Relaxed structures: Pm-3m TbZn(111) on P-3m1 Ag2BaS2(0001)

3 cells of TbZn(111) on 4 of Ag2BaS2(0001), with [11-2] along [11-20]; the film is strained by +0.2% and +0.2% in the plane and +0.0% along its normal. The learned potential PET-MAD placed the film on the substrate, for up to three pairs of terminations. DFT then relaxed up to 6 Å on each side of the interface, with the rest of the substrate held and the rest of the film rigid, and the same atoms of each slab alone.

The interface (32 Ag, 16 Ba, 32 S, 18 Tb and 18 Zn atoms), relaxed in r2SCAN+rVV10:
116
Lattice="8.7052 0 0 -4.3526 7.5389 0 0 0 53.76" pbc="T T F"
Ag 2.178 1.256 7.194
Ag 6.531 1.256 7.194
Ag 0.002 5.025 7.194
Ag 4.354 5.025 7.194
S 0.001 2.513 7.666
S 4.354 2.513 7.666
S -2.175 6.282 7.666
S 2.178 6.282 7.666
Ba 0.002 0 9.595
Ba 4.355 0 9.595
Ba -2.174 3.77 9.595
Ba 2.179 3.77 9.595
S 2.179 1.255 11.438
S 6.532 1.255 11.438
S 0.003 5.025 11.438
S 4.355 5.025 11.438
Ag 0 2.513 12.322
Ag 4.353 2.513 12.322
Ag -2.176 6.282 12.322
Ag 2.176 6.282 12.322
Ag 2.176 1.256 14.102
Ag 6.529 1.256 14.102
Ag 0 5.026 14.102
Ag 4.353 5.026 14.102
S 0 2.513 14.97
S 4.353 2.513 14.97
S -2.176 6.282 14.97
S 2.176 6.282 14.97
Ba 0 0 16.814
Ba 4.353 0 16.814
Ba -2.176 3.77 16.814
Ba 2.176 3.77 16.814
S 2.176 1.256 18.657
S 6.529 1.256 18.657
S 0 5.026 18.657
S 4.353 5.026 18.657
Ag 0 2.513 19.525
Ag 4.353 2.513 19.525
Ag -2.176 6.282 19.525
Ag 2.176 6.282 19.525
Ag 2.176 1.256 21.305
Ag 6.529 1.256 21.305
Ag 0 5.026 21.305
Ag 4.353 5.026 21.305
S 0 2.513 22.173
S 4.353 2.513 22.173
S -2.176 6.282 22.173
S 2.176 6.282 22.173
Ba 0 0 24.017
Ba 4.353 0 24.017
Ba -2.176 3.77 24.017
Ba 2.176 3.77 24.017
S 2.176 1.256 25.86
S 6.529 1.256 25.86
S 0 5.026 25.86
S 4.353 5.026 25.86
Ag 0 2.513 26.728
Ag 4.353 2.513 26.728
Ag -2.176 6.282 26.728
Ag 2.176 6.282 26.728
Ag 2.176 1.256 28.508
Ag 6.529 1.256 28.508
Ag 0 5.026 28.508
Ag 4.353 5.026 28.508
S 4.361 2.505 29.349
S 0.021 2.476 29.371
S 2.164 6.244 29.403
S -2.225 6.336 29.386
Ba -2.133 3.796 31.088
Ba 4.345 0.014 31.196
Ba 8.573 0.019 31.34
Ba 2.202 3.676 31.251
S 4.459 4.894 32.96
S 0.072 5.001 33.01
S 2.141 1.096 33.09
S 6.261 1.565 33.147
Ag -2.01 5.963 34.27
Ag -0.728 2.968 34.691
Ag 4.269 0.597 34.827
Ag 3.774 6.334 34.898
Tb 5.075 3.381 35.15
Tb 0.967 5.428 35.525
Tb 1.328 1.042 35.633
Zn 6.861 0.711 36.334
Zn -1.915 5.783 36.862
Zn 2.629 3.367 36.962
Tb 4.066 0.739 37.807
Tb -0.528 3.222 37.77
Tb 3.92 5.942 37.776
Zn 5.279 3.422 38.574
Zn 1.145 0.797 38.728
Zn 1.057 5.705 38.672
Tb 6.847 0.784 39.757
Tb -1.848 5.793 39.82
Tb 2.495 3.288 39.867
Zn 3.939 0.773 40.816
Zn -0.388 3.314 40.806
Zn 3.952 5.803 40.785
Tb 1.048 0.777 41.793
Tb 5.4 3.29 41.793
Tb 1.048 5.803 41.793
Zn 6.854 0.778 42.821
Zn 2.502 3.291 42.821
Zn -1.851 5.803 42.821
Tb 3.951 0.773 43.81
Tb -0.402 3.286 43.81
Tb 3.951 5.799 43.81
Zn 1.051 0.773 44.982
Zn 5.404 3.286 44.982
Zn 1.051 5.799 44.982
Tb 6.854 0.773 45.903
Tb 2.502 3.286 45.903
Tb -1.851 5.799 45.903
Zn 3.952 0.775 46.558
Zn -0.4 3.288 46.558
Zn 3.952 5.801 46.558

The strained slab of Pm-3m TbZn(111) alone (18 Tb and 18 Zn atoms), relaxed in r2SCAN+rVV10:
36
Lattice="8.7052 0 0 -4.3526 7.5389 0 0 0 24" pbc="T T F"
Tb 1.032 0.783 6.65
Tb 5.385 3.297 6.651
Tb 1.052 5.842 6.651
Zn 6.862 0.829 7.547
Zn 2.502 3.34 7.536
Zn -1.841 5.848 7.536
Tb 3.92 0.771 8.618
Tb -0.421 3.291 8.61
Tb 3.931 5.79 8.619
Zn 1.019 0.767 9.604
Zn 5.379 3.275 9.605
Zn 1.023 5.791 9.605
Tb 6.826 0.762 10.627
Tb 2.474 3.275 10.632
Tb -1.881 5.789 10.631
Zn 3.928 0.766 11.62
Zn -0.426 3.28 11.617
Zn 3.926 5.793 11.621
Tb 1.025 0.766 12.641
Tb 5.378 3.279 12.641
Tb 1.025 5.792 12.641
Zn 6.832 0.767 13.669
Zn 2.479 3.28 13.669
Zn -1.873 5.793 13.669
Tb 3.928 0.762 14.658
Tb -0.424 3.275 14.658
Tb 3.928 5.788 14.658
Zn 1.029 0.762 15.83
Zn 5.381 3.275 15.83
Zn 1.029 5.788 15.83
Tb 6.832 0.763 16.751
Tb 2.479 3.276 16.751
Tb -1.873 5.789 16.751
Zn 3.93 0.764 17.406
Zn -0.423 3.277 17.406
Zn 3.93 5.79 17.406

The interface (32 Ag, 16 Ba, 32 S, 18 Tb and 18 Zn atoms), relaxed in r2SCAN+rVV10:
116
Lattice="8.7052 0 0 -4.3526 7.5389 0 0 0 53.76" pbc="T T F"
Ag 2.178 1.256 7.366
Ag 6.531 1.256 7.366
Ag 0.002 5.025 7.366
Ag 4.354 5.025 7.366
S 0.001 2.513 7.839
S 4.354 2.513 7.839
S -2.175 6.282 7.839
S 2.178 6.282 7.839
Ba 0.002 0 9.768
Ba 4.355 0 9.768
Ba -2.174 3.77 9.768
Ba 2.179 3.77 9.768
S 2.179 1.255 11.611
S 6.532 1.255 11.611
S 0.003 5.025 11.611
S 4.355 5.025 11.611
Ag 0 2.513 12.495
Ag 4.353 2.513 12.495
Ag -2.176 6.282 12.495
Ag 2.176 6.282 12.495
Ag 2.176 1.256 14.275
Ag 6.529 1.256 14.275
Ag 0 5.026 14.275
Ag 4.353 5.026 14.275
S 0 2.513 15.143
S 4.353 2.513 15.143
S -2.176 6.282 15.143
S 2.176 6.282 15.143
Ba 0 0 16.986
Ba 4.353 0 16.986
Ba -2.176 3.77 16.986
Ba 2.176 3.77 16.986
S 2.176 1.256 18.83
S 6.529 1.256 18.83
S 0 5.026 18.83
S 4.353 5.026 18.83
Ag 0 2.513 19.698
Ag 4.353 2.513 19.698
Ag -2.176 6.282 19.698
Ag 2.176 6.282 19.698
Ag 2.176 1.256 21.478
Ag 6.529 1.256 21.478
Ag 0 5.026 21.478
Ag 4.353 5.026 21.478
S 0 2.513 22.346
S 4.353 2.513 22.346
S -2.176 6.282 22.346
S 2.176 6.282 22.346
Ba 0 0 24.189
Ba 4.353 0 24.189
Ba -2.176 3.77 24.189
Ba 2.176 3.77 24.189
S 2.176 1.256 26.032
S 6.529 1.256 26.032
S 0 5.026 26.032
S 4.353 5.026 26.032
Ag 0 2.513 26.901
Ag 4.353 2.513 26.901
Ag -2.176 6.282 26.901
Ag 2.176 6.282 26.901
Ag 2.176 1.256 28.681
Ag 6.529 1.256 28.681
Ag 0 5.026 28.681
Ag 4.353 5.026 28.681
S 4.32 2.52 29.534
S -2.182 6.373 29.513
S 0.126 2.553 29.551
S 2.206 6.318 29.635
Ba -2.13 3.819 31.075
Ba 4.306 0.045 31.416
Ba 0.047 0.117 31.493
Ba 2.304 3.839 31.637
S 6.444 1.683 33.201
S -0.209 4.839 33.207
S 4.952 5.138 33.233
S 2.251 1.301 33.399
Ag 2.014 6.572 33.9
Ag -0.428 1.204 34.969
Ag -0.732 6.788 34.951
Tb -2.067 3.936 35.125
Ag 3.452 4.364 35.093
Zn 5.253 1.364 35.321
Zn -3.45 6.539 35.312
Zn 0.862 4.464 35.409
Tb 2.343 1.736 36.05
Tb 2.473 6.751 36.696
Zn -0.567 2.066 37.39
Zn -0.523 6.457 37.446
Zn 4.24 4.262 37.506
Tb 5.322 1.696 38.311
Tb -3.318 6.841 38.272
Tb 1.141 4.211 38.369
Zn -1.867 4.242 38.82
Zn 2.5 1.733 39.309
Zn 2.566 6.745 39.546
Tb -0.433 1.763 40.374
Tb 4.015 4.239 40.418
Tb -0.413 6.719 40.375
Zn 5.404 1.733 41.398
Zn 1.051 4.246 41.398
Zn -3.301 6.759 41.398
Tb 2.5 1.731 42.407
Tb -1.852 4.244 42.407
Tb 2.5 6.757 42.407
Zn -0.397 1.734 43.453
Zn 3.956 4.247 43.453
Zn -0.396 6.76 43.453
Tb 5.409 1.731 44.477
Tb 1.056 4.244 44.477
Tb -3.297 6.757 44.477
Zn 2.509 1.731 45.529
Zn -1.844 4.244 45.529
Zn 2.509 6.757 45.529
Tb -0.394 1.73 46.41
Tb 3.958 4.243 46.41
Tb -0.394 6.756 46.41

The strained slab of Pm-3m TbZn(111) alone (18 Tb and 18 Zn atoms), relaxed in r2SCAN+rVV10:
36
Lattice="8.7052 0 0 -4.3526 7.5389 0 0 0 24" pbc="T T F"
Zn 5.325 1.587 6.592
Zn 0.962 4.705 6.587
Zn -2.865 6.93 6.585
Tb 2.45 2.138 7.291
Tb -1.916 4.158 7.282
Tb 2.874 6.901 7.291
Zn -0.309 6.921 7.75
Zn -0.317 1.897 8.365
Zn 4.047 4.403 8.397
Tb 5.41 1.738 9.365
Tb 1.047 4.538 9.352
Tb -3.052 6.917 9.35
Zn 2.533 1.983 10.338
Zn -1.83 4.297 10.338
Zn 2.7 6.903 10.337
Tb -0.317 1.893 11.408
Tb 4.045 4.4 11.416
Tb -0.319 6.906 11.436
Zn 5.491 1.89 12.397
Zn 1.138 4.403 12.397
Zn -3.214 6.916 12.397
Tb 2.587 1.888 13.405
Tb -1.765 4.401 13.405
Tb 2.587 6.914 13.405
Zn -0.31 1.891 14.452
Zn 4.043 4.404 14.452
Zn -0.31 6.917 14.452
Tb 5.496 1.888 15.476
Tb 1.143 4.401 15.476
Tb -3.21 6.914 15.476
Zn 2.596 1.888 16.527
Zn -1.757 4.401 16.527
Zn 2.596 6.914 16.527
Tb -0.307 1.887 17.408
Tb 4.045 4.4 17.408
Tb -0.307 6.913 17.408
